Relaxed point defects in Cd4STe3 (I-42m)

Each is one defect in a periodic cell, named by the atoms that it adds and removes. Nearby atoms may have rearranged, and its site needn't be the most stable one. Unless it was free, the lattice is the bulk crystal's, which may come from another functional.

Cd in place of one Te atom (Cd25S6Te17, charge +1, atomic moments summing to 0.4 μB), relaxed in r2SCAN+rVV10:
48
Lattice="3.1771 -9.5312 -6.3282 3.1771 9.5312 -6.3282 9.5312 -3.1771 6.3282" pbc="T T T"
Te 6.325 -3.168 -9.414
Te 6.366 3.086 -9.378
Cd 8.369 -1.934 -8.01
Cd 4.339 1.85 -7.94
Cd 4.593 -4.714 -7.804
Te 6.33 -6.406 -6.358
S 9.56 -3.286 -6.304
Te 12.667 -0.056 -6.309
Cd 6.37 0.004 -6.314
S 3.146 3.232 -6.251
Te 6.332 6.375 -6.327
Cd 4.464 -1.699 -5.029
Cd 8.227 1.709 -5.017
Cd 4.601 -8.074 -4.87
Cd 14.453 -4.659 -4.862
Cd 7.962 -4.677 -4.837
Cd 11.002 -1.772 -4.817
Cd 4.689 4.681 -4.772
Te 6.267 -3.072 -3.304
Te 6.405 3.062 -3.267
Te 6.356 -9.475 -3.165
Te 9.49 -6.366 -3.219
Te 3.166 0.003 -3.218
Te 9.533 -0.008 -3.2
Te 12.698 3.166 -3.156
Te 9.485 6.348 -3.169
Te 12.697 -3.288 -3.133
Cd 7.788 -1.472 -1.553
Cd 11.194 -11.252 -1.506
Cd 7.864 -7.802 -1.459
Cd 11.153 -4.973 -1.462
Cd 4.892 -4.779 -1.528
Cd 1.476 -1.469 -1.521
Cd 4.883 1.458 -1.534
Cd 11.205 1.484 -1.49
Cd 7.842 4.765 -1.542
S 6.436 -6.22 -0.074
Te 9.513 -3.153 -0.057
S 12.575 -6.502 -0.005
S 6.334 -0.015 -0.034
Te 9.537 3.159 0.032
Cd 7.866 -4.823 1.508
Cd 4.875 -1.464 1.471
Cd 11.176 -1.481 1.484
Cd 7.794 1.445 1.463
Cd 11.179 -7.955 1.582
Te 9.486 -0.02 3.15
S 9.516 -3.187 6.297

Cd in place of one Te atom (Cd25S6Te17, charge -1, atomic moments summing to 0.5 μB), relaxed in r2SCAN+rVV10:
48
Lattice="3.1771 -9.5312 -6.3282 3.1771 9.5312 -6.3282 9.5312 -3.1771 6.3282" pbc="T T T"
Te 6.274 3.04 -9.374
Te 6.549 -2.987 -9.235
Cd 4.687 -4.598 -7.897
Cd 4.474 1.756 -7.464
Cd 8.347 -1.37 -7.346
Te 6.327 -6.399 -6.401
S 9.618 -3.332 -6.336
S 15.843 -3.194 -6.304
Cd 6.138 -0.082 -6.336
Te 12.591 -0.071 -6.331
Te 6.333 6.308 -6.332
Cd 8.298 1.37 -5.469
Cd 4.349 -1.7 -5.142
Cd 7.947 -4.626 -4.887
Cd 4.624 -8.053 -4.834
Cd 10.996 -1.848 -4.767
Cd 14.486 -4.708 -4.719
Cd 4.67 4.704 -4.635
Te 6.502 2.935 -3.425
Te 9.524 -6.319 -3.28
Te 6.204 -3.072 -3.337
Te 6.384 -9.554 -3.224
Te 3.109 -0.045 -3.176
Te 9.519 0.007 -3.23
Te 12.708 3.152 -3.169
Te 9.506 6.326 -3.196
Te 12.787 -3.161 -3.08
Cd 7.882 -7.812 -1.605
Cd 4.874 -4.847 -1.603
Cd 7.787 -1.497 -1.61
Cd 4.906 1.488 -1.619
Cd 7.782 4.709 -1.639
Cd 11.175 -11.265 -1.467
Cd 11.212 -4.902 -1.548
Cd 11.156 1.495 -1.505
Cd 1.443 -1.489 -1.45
S 12.496 -6.565 -0.079
S 6.475 -6.25 -0.148
Te 9.526 -3.147 -0.069
S 6.348 -0.009 -0.079
Te 9.546 3.222 0.04
S 12.575 0.189 0.176
Cd 4.891 -1.492 1.415
Cd 7.819 1.451 1.418
Cd 7.877 -4.862 1.469
Cd 11.169 -1.466 1.533
Cd 11.163 -8.015 1.551
Te 9.464 0.011 3.191

One interstitial Cd atom (Cd65S16Te48, charge +2), relaxed in r2SCAN+rVV10:
129
Lattice="0 -12.7083 -12.6564 -12.7083 0 -12.6564 12.7083 0 -12.6564" pbc="T T T"
Cd -1.712 -10.977 -33.154
Te -0.045 -12.679 -31.605
S 3.163 -9.513 -31.627
Cd -4.653 -11.001 -30.157
Cd -1.703 -8.068 -30.19
Cd 1.694 -10.965 -30.117
Te -3.2 -12.704 -28.478
Te 3.158 -12.69 -28.464
Te -0.034 -9.504 -28.451
Te 3.158 -6.32 -28.456
Cd -1.439 -4.916 -27.028
Cd -1.474 -11.273 -26.812
Cd -7.827 -11.237 -26.796
Cd 4.836 -11.184 -26.794
Cd -4.929 -7.838 -26.824
Cd 1.485 -7.831 -26.804
Te -3.232 -9.568 -25.367
S -6.359 -12.702 -25.306
S 6.311 -12.658 -25.291
Te 3.147 -9.497 -25.27
S -0.043 -6.308 -25.24
Cd -4.889 -11.264 -23.798
Cd 1.472 -11.267 -23.817
Cd -11.245 -11.194 -23.818
Cd 7.82 -11.191 -23.824
Cd -1.52 -8.04 -23.804
Cd -7.866 -7.82 -23.822
Cd 4.916 -7.824 -23.816
Cd -5.021 -4.865 -23.845
Cd 1.692 -4.836 -23.797
Cd -1.485 -1.34 -23.828
Cd -1.58 -4.767 -23.718
Te -9.53 -12.683 -22.163
Te -6.366 -9.523 -22.165
Te 3.174 -12.703 -22.134
Te 9.493 -12.696 -22.143
Te 0.022 -9.57 -22.102
Te 6.353 -9.524 -22.13
Te -3.258 -6.39 -22.113
Te 3.224 -6.375 -22.095
Te 0.043 -3.1 -22.104
Cd 4.65 -11.002 -20.466
Cd -11.015 -8.045 -20.466
Cd 8.063 -8.043 -20.474
Cd -8.074 -4.644 -20.501
Cd -8.069 -10.979 -20.448
Cd -1.718 -11.041 -20.448
Cd 1.714 -8.068 -20.446
Cd 4.683 -4.62 -20.445
Cd -4.668 -1.69 -20.449
Cd -4.803 -8.194 -20.291
Cd -1.696 -4.661 -20.345
Cd 1.84 -1.529 -20.29
Te -6.361 -12.693 -18.977
Te 6.347 -12.704 -18.98
S 3.182 -9.534 -18.978
S 9.522 -9.537 -18.998
Te 0.014 -6.368 -18.957
Te 6.354 -6.353 -18.978
Te -6.373 -6.314 -18.954
S -3.192 -3.163 -18.974
S -3.16 -9.548 -18.948
S 3.192 -3.179 -18.947
Cd -4.668 -11.005 -17.46
Cd 1.708 -10.997 -17.486
Cd 4.646 -8.055 -17.492
Cd -8.087 -8.047 -17.463
Cd -10.991 -4.649 -17.535
Cd -4.641 -4.636 -17.452
Cd 1.699 -4.635 -17.454
Cd 8.056 -4.633 -17.529
Cd -8.059 -1.706 -17.498
Cd -1.721 -1.714 -17.453
Cd 4.657 -1.677 -17.46
Cd -1.707 -8.057 -17.447
Te 9.482 -6.394 -15.866
Te -3.133 -12.7 -15.814
Te 3.192 -12.699 -15.834
Te -6.362 -9.508 -15.806
Te 0.019 -9.52 -15.813
Te 6.339 -9.545 -15.836
Te 3.171 -6.36 -15.825
Te -3.173 -6.344 -15.804
Te -6.354 -3.157 -15.817
Te -0.009 -3.174 -15.803
Te 6.354 -3.203 -15.808
Cd 7.65 -1.278 -14.294
Cd -7.789 -4.881 -14.152
Cd -11.224 -1.424 -14.159
Cd -1.467 -11.182 -14.126
Cd -4.878 -7.809 -14.132
Cd 1.472 -7.81 -14.126
Cd -1.476 -4.874 -14.121
Cd 4.832 -4.878 -14.137
Cd -4.881 -1.47 -14.126
Cd 1.46 -1.468 -14.134
Te 9.521 -3.164 -12.752
S 0.014 -12.678 -12.669
Te 3.179 -9.533 -12.662
S 6.32 -6.369 -12.68
S -0.001 -6.347 -12.651
Te -3.182 -3.172 -12.651
Te 3.16 -3.172 -12.654
Te -9.491 -3.123 -12.704
Te -3.179 -9.51 -12.649
S -6.348 -6.343 -12.646
S -0.011 -0.003 -12.649
Cd -1.476 -7.804 -11.16
Cd -4.871 -4.874 -11.157
Cd 1.459 -4.877 -11.158
Cd -1.478 -1.483 -11.16
Cd 4.839 -1.459 -11.175
Cd -7.797 -1.462 -11.14
Te -0.005 -9.509 -9.493
Te 3.163 -6.351 -9.492
Te -3.179 -6.349 -9.49
Te -6.347 -3.173 -9.487
Te -0.003 -3.174 -9.492
Te 6.343 -3.137 -9.496
Te -3.176 -0.005 -9.488
Cd -1.708 -4.643 -7.83
Cd -4.658 -1.691 -7.814
Cd 1.698 -1.713 -7.823
Te -0.01 -6.341 -6.333
S -3.18 -3.168 -6.344
S 3.19 -3.172 -6.345
Te 0.015 0.001 -6.32
Cd -1.708 -1.703 -4.876
Te 0.046 -3.129 -3.206

One Cd vacancy (Cd63S16Te48, charge -2), relaxed in r2SCAN+rVV10:
127
Lattice="0 -12.7083 -12.6564 -12.7083 0 -12.6564 12.7083 0 -12.6564" pbc="T T T"
Te -3.134 -12.69 -34.787
Cd -1.595 -10.863 -33.221
Te -6.353 -12.706 -31.619
Cd 1.688 -11.022 -30.21
Cd -1.705 -8.05 -30.156
Cd -4.644 -10.978 -30.142
Te 3.174 -12.702 -28.49
Te -6.379 -9.558 -28.451
Te 0.007 -9.539 -28.49
Te -3.19 -6.367 -28.465
Te -9.537 -12.696 -28.417
Cd -1.482 -11.229 -26.805
Cd 4.891 -11.24 -26.81
Cd -4.913 -7.838 -26.79
Cd 1.469 -7.82 -26.813
Cd -1.487 -4.869 -26.796
Cd -7.945 -11.121 -26.657
S -6.395 -12.69 -25.287
Te -3.186 -9.535 -25.297
Te 3.179 -9.531 -25.315
S -0.001 -6.351 -25.313
S -6.35 -6.35 -25.291
Te -3.173 -3.175 -25.281
S -12.649 -12.651 -25.236
Te -9.657 -9.65 -25.051
Cd -7.878 -7.878 -23.878
Cd -1.405 -1.41 -23.863
Cd -4.933 -11.222 -23.796
Cd 1.474 -11.238 -23.817
Cd 7.881 -11.243 -23.825
Cd -1.482 -7.816 -23.815
Cd 4.89 -7.821 -23.811
Cd -4.88 -4.881 -23.802
Cd 1.469 -4.838 -23.826
Te -9.791 -12.491 -22.344
Te -12.485 -9.79 -22.342
Te 6.366 -9.54 -22.151
Te -6.379 -9.523 -22.109
Te 0.001 -9.529 -22.143
Te -9.519 -6.375 -22.105
Te -3.172 -6.354 -22.118
Te 3.172 -6.348 -22.149
Te -6.348 -3.169 -22.119
Te 0.019 -3.145 -22.134
Cd -8.177 -11.12 -20.574
Cd -11.115 -8.176 -20.572
Cd 1.84 -1.6 -20.57
Cd -1.707 -11.013 -20.459
Cd 4.662 -10.995 -20.453
Cd -4.656 -8.075 -20.452
Cd 1.71 -8.05 -20.454
Cd 8.08 -8.045 -20.483
Cd -8.069 -4.651 -20.452
Cd -1.672 -4.622 -20.471
Cd 4.665 -4.629 -20.484
Cd -4.618 -1.668 -20.47
Te -6.376 -12.698 -19.014
Te 0.002 -12.705 -18.959
S -9.541 -9.545 -19.018
S -3.162 -9.533 -18.961
S 3.177 -9.531 -18.965
S 9.545 -9.528 -18.997
Te -12.697 -6.378 -19.013
Te 0.002 -6.354 -18.963
Te 6.354 -6.355 -18.992
Te -6.345 -6.346 -18.96
S -9.532 -3.162 -18.961
S -3.171 -3.172 -18.975
S 3.182 -3.162 -19.001
S 9.523 -3.185 -18.989
Te -0.007 -0.01 -19.034
Cd -4.666 -11.015 -17.495
Cd -8.083 -8.088 -17.529
Cd 4.657 -8.052 -17.465
Cd -11.015 -4.666 -17.497
Cd 8.053 -4.654 -17.485
Cd -4.638 -4.637 -17.471
Cd 1.727 -4.637 -17.491
Cd -1.68 -1.679 -17.503
Cd 4.66 -1.707 -17.5
Cd 1.707 -10.998 -17.433
Cd -1.673 -8.083 -17.444
Cd -8.081 -1.674 -17.445
Te -3.176 -12.697 -15.82
Te -6.357 -9.514 -15.823
Te 0.015 -9.532 -15.757
Te -9.514 -6.361 -15.828
Te -3.166 -6.352 -15.805
Te 3.152 -6.372 -15.799
Te -12.702 -3.184 -15.82
Te -6.353 -3.17 -15.805
Te -0.002 -3.185 -15.812
Te 6.347 -3.186 -15.807
Te -3.19 -0.005 -15.812
Cd -1.411 -11.316 -14.071
Cd -4.854 -7.844 -14.113
Cd -7.845 -4.861 -14.115
Cd -1.437 -4.917 -14.108
Cd 4.872 -4.909 -14.133
Cd 1.482 -1.479 -14.148
Cd 7.848 -1.481 -14.139
Cd -11.321 -1.415 -14.074
Cd -4.922 -1.437 -14.108
Cd 1.591 -7.931 -14.004
S -6.349 -6.351 -12.654
Te -3.178 -3.175 -12.677
Te -9.534 -3.147 -12.653
S -0.001 -0.001 -12.658
S 6.364 0 -12.655
Te -3.14 -9.53 -12.648
S 0.021 -6.386 -12.63
Te 3.177 -3.182 -12.638
Cd -1.483 -1.481 -11.163
Cd 4.896 -1.477 -11.157
Cd -4.872 -4.877 -11.147
Cd 1.491 -4.928 -11.136
Cd -7.96 -1.333 -11.051
Cd -1.322 -7.955 -11.049
Te -3.137 -6.385 -9.529
Te 0 -3.183 -9.489
Te -6.383 -3.141 -9.531
Te -3.185 0 -9.489
Te 3.181 0.001 -9.481
Cd -1.714 -4.674 -7.819
Cd -4.675 -1.716 -7.819
Cd 1.693 -1.706 -7.801
Cd -1.716 -1.717 -4.819
